Relaxed structures: P-3m1 Sb2Te(0001) on P63mc ZnS(0001)A [4H polytype]

3 cells of Sb2Te(0001) on 4 of ZnS(0001)A, with [01-10] along [11-20]; the film is strained by +1.6% and +1.6% in the plane and −2.1% along its normal. The learned potential PET-MAD placed the film on the substrate, for up to three pairs of terminations. DFT then relaxed up to 6 Å on each side of the interface, with the rest of the substrate held and the rest of the film rigid, and the same atoms of each slab alone.

The strained slab of P-3m1 Sb2Te(0001) alone (18 Sb and 9 Te atoms), relaxed in r2SCAN+rVV10:
27
Lattice="7.5918 0 0 -3.7959 6.5747 0 0 0 28" pbc="T T F"
Sb 0.1 1.192 6.532
Sb 3.894 3.385 6.538
Sb 0.1 5.578 6.537
Sb 5.163 1.194 8.036
Sb 1.363 3.383 8.036
Sb -2.431 5.577 8.036
Sb 2.628 1.193 10.332
Sb -1.169 3.385 10.332
Sb 2.627 5.575 10.332
Sb 0.097 1.193 11.82
Sb 3.893 3.385 11.82
Sb 0.097 5.576 11.82
Te 5.162 1.195 14.303
Te 1.366 3.387 14.303
Te -2.43 5.578 14.303
Sb 2.63 1.196 15.956
Sb -1.165 3.388 15.956
Sb 2.63 5.579 15.956
Te 0.098 1.196 17.846
Te 3.894 3.387 17.846
Te 0.098 5.579 17.846
Sb 5.162 1.2 19.779
Sb 1.366 3.391 19.779
Sb -2.43 5.583 19.779
Te 2.627 1.193 21.423
Te -1.169 3.384 21.423
Te 2.627 5.576 21.423

The interface (32 S, 18 Sb, 9 Te and 32 Zn atoms), relaxed in r2SCAN+rVV10:
91
Lattice="7.5918 0 0 -3.7959 6.5747 0 0 0 53.76" pbc="T T F"
S 3.794 2.159 6.833
S -1.864 5.505 6.835
S 1.863 5.505 6.835
Zn 3.795 0.009 7.712
Zn 2.279 3.515 7.768
Zn 5.309 3.516 7.766
Zn 3.794 6.139 7.767
S -0.002 0.02 10.031
S -1.886 3.282 10.031
S 1.881 3.282 10.031
S 3.795 0.003 10.058
Zn 1.915 1.089 10.816
Zn 5.675 1.089 10.815
Zn -0.002 4.406 10.815
Zn 3.793 4.387 10.828
S 1.898 1.096 13.148
S 5.694 1.096 13.148
S 0 4.383 13.148
S 3.796 4.383 13.148
Zn 0 0 13.927
Zn 3.796 0 13.927
Zn -1.898 3.287 13.927
Zn 1.898 3.287 13.927
S 0 0 16.251
S 3.796 0 16.251
S -1.898 3.287 16.251
S 1.898 3.287 16.251
Zn 0 2.192 17.03
Zn 3.796 2.192 17.03
Zn -1.898 5.479 17.03
Zn 1.898 5.479 17.03
S 0 2.192 19.361
S 3.796 2.192 19.361
S -1.898 5.479 19.361
S 1.898 5.479 19.361
Zn 0 0 20.14
Zn 3.796 0 20.14
Zn -1.898 3.287 20.14
Zn 1.898 3.287 20.14
S 0 0 22.463
S 3.796 0 22.463
S -1.898 3.287 22.463
S 1.898 3.287 22.463
Zn 1.898 1.096 23.242
Zn 5.694 1.096 23.242
Zn 0 4.383 23.242
Zn 3.796 4.383 23.242
S 3.795 4.381 25.525
S 1.889 1.052 25.587
S 5.663 1.123 25.586
S 0.041 4.394 25.587
Zn -1.897 3.339 26.321
Zn 1.943 3.257 26.322
Zn 3.749 6.548 26.322
Zn 0 6.572 26.435
S 2.048 3.17 28.632
S -1.876 3.468 28.631
S 3.625 6.495 28.631
S 0.001 6.569 28.806
Zn 0 2.186 29.103
Zn 4.024 2.193 29.575
Zn 1.79 5.272 29.576
Zn -2.017 5.668 29.572
S -0.003 2.188 31.318
Sb 5.049 2.189 32.214
Sb 1.27 4.396 32.215
Sb -2.521 6.563 32.213
Sb 2.555 2.191 33.735
Sb -1.279 4.404 33.735
Sb 2.519 6.55 33.734
Sb 0 2.191 35.829
Sb 3.797 0.001 35.868
Sb 3.795 4.384 35.869
Sb 1.265 0.001 37.366
Sb 5.061 2.192 37.366
Sb 1.265 4.384 37.366
Te 6.33 0.002 39.848
Te 2.534 2.194 39.848
Te -1.262 4.385 39.848
Sb 3.798 0.003 41.502
Sb 0.003 2.195 41.502
Sb 3.798 4.386 41.502
Te 1.266 0.003 43.391
Te 5.062 2.195 43.391
Te 1.266 4.386 43.391
Sb 6.33 0.007 45.324
Sb 2.534 2.199 45.324
Sb -1.262 4.39 45.324
Te 3.795 0 46.969
Te -0.001 2.192 46.969
Te 3.795 4.383 46.969

The interface (32 S, 18 Sb, 9 Te and 32 Zn atoms), relaxed in r2SCAN+rVV10:
91
Lattice="7.5918 0 0 -3.7959 6.5747 0 0 0 53.76" pbc="T T F"
S -1.9 3.336 6.724
S -3.764 6.56 6.722
S -0.039 6.561 6.724
Zn -1.901 5.486 7.611
Zn -0.384 1.977 7.653
Zn 4.178 1.977 7.653
Zn 1.894 5.923 7.655
S 0.001 2.197 9.924
S 3.793 2.196 9.925
S 1.897 5.48 9.926
S -1.899 5.483 9.965
Zn -1.899 3.304 10.717
Zn 1.897 3.291 10.702
Zn -3.784 6.572 10.717
Zn -0.013 6.571 10.717
S 0 0 13.041
S 3.796 0 13.041
S -1.898 3.287 13.041
S 1.898 3.287 13.041
Zn 1.898 1.096 13.82
Zn 5.694 1.096 13.82
Zn 0 4.383 13.82
Zn 3.796 4.383 13.82
S 1.898 1.096 16.15
S 5.694 1.096 16.15
S 0 4.383 16.15
S 3.796 4.383 16.15
Zn 0 0 16.93
Zn 3.796 0 16.93
Zn -1.898 3.287 16.93
Zn 1.898 3.287 16.93
S 0 0 19.253
S 3.796 0 19.253
S -1.898 3.287 19.253
S 1.898 3.287 19.253
Zn 0 2.192 20.032
Zn 3.796 2.192 20.032
Zn -1.898 5.479 20.032
Zn 1.898 5.479 20.032
S 0 2.192 22.363
S 3.796 2.192 22.363
S -1.898 5.479 22.363
S 1.898 5.479 22.363
Zn 0 0 23.142
Zn 3.796 0 23.142
Zn -1.898 3.287 23.142
Zn 1.898 3.287 23.142
S 3.792 0.02 25.46
S -1.87 3.287 25.463
S 1.903 3.28 25.466
S 3.779 6.564 25.47
Zn 1.88 1.084 26.24
Zn 0.02 4.412 26.235
Zn 3.816 4.364 26.225
Zn 5.685 1.103 26.265
S 1.849 1.066 28.579
S 5.675 1.109 28.597
S 3.848 4.325 28.552
S 0.055 4.447 28.555
Zn 1.928 3.263 29.293
Zn 3.763 6.504 29.317
Zn 3.756 0.04 29.423
Zn -1.815 3.309 29.383
S 1.808 3.459 31.583
Te -1.245 3.585 31.915
Te 3.208 6.35 31.892
Te 3.657 0.67 32.097
Sb 3.902 3.787 33.101
Sb 1.171 1.493 33.186
Sb 0.502 5.439 34.325
Te -2.068 5.579 35.537
Te 5.518 1.036 35.748
Te 1.783 3.26 36.104
Sb 3.029 1.071 37.775
Sb -0.767 3.262 37.775
Sb 3.029 5.454 37.775
Te 0.5 1.072 39.429
Te 4.296 3.263 39.429
Te 0.5 5.455 39.429
Sb 5.561 1.071 41.911
Sb 1.765 3.263 41.911
Sb -2.031 5.455 41.911
Sb 3.034 1.073 43.385
Sb -0.762 3.265 43.385
Sb 3.034 5.456 43.385
Sb 0.503 1.076 45.666
Sb 4.299 3.267 45.666
Sb 0.503 5.459 45.666
Sb 5.563 1.075 47.148
Sb 1.767 3.266 47.148
Sb -2.029 5.458 47.148

The strained slab of P-3m1 Sb2Te(0001) alone (18 Sb and 9 Te atoms), relaxed in r2SCAN+rVV10:
27
Lattice="7.5918 0 0 -3.7959 6.5747 0 0 0 28" pbc="T T F"
Te 3.041 1.09 6.552
Te -0.755 3.281 6.552
Te 3.041 5.473 6.552
Sb 0.512 1.093 8.19
Sb 4.308 3.285 8.19
Sb 0.512 5.476 8.19
Te 5.571 1.091 10.128
Te 1.775 3.282 10.128
Te -2.021 5.474 10.128
Sb 3.039 1.091 12.047
Sb -0.757 3.283 12.047
Sb 3.039 5.474 12.047
Te 0.51 1.092 13.701
Te 4.306 3.284 13.701
Te 0.511 5.475 13.701
Sb 5.572 1.092 16.183
Sb 1.776 3.284 16.183
Sb -2.02 5.475 16.183
Sb 3.045 1.093 17.658
Sb -0.751 3.285 17.658
Sb 3.045 5.477 17.658
Sb 0.514 1.096 19.939
Sb 4.31 3.288 19.939
Sb 0.514 5.479 19.939
Sb 5.573 1.095 21.42
Sb 1.778 3.287 21.42
Sb -2.018 5.478 21.42
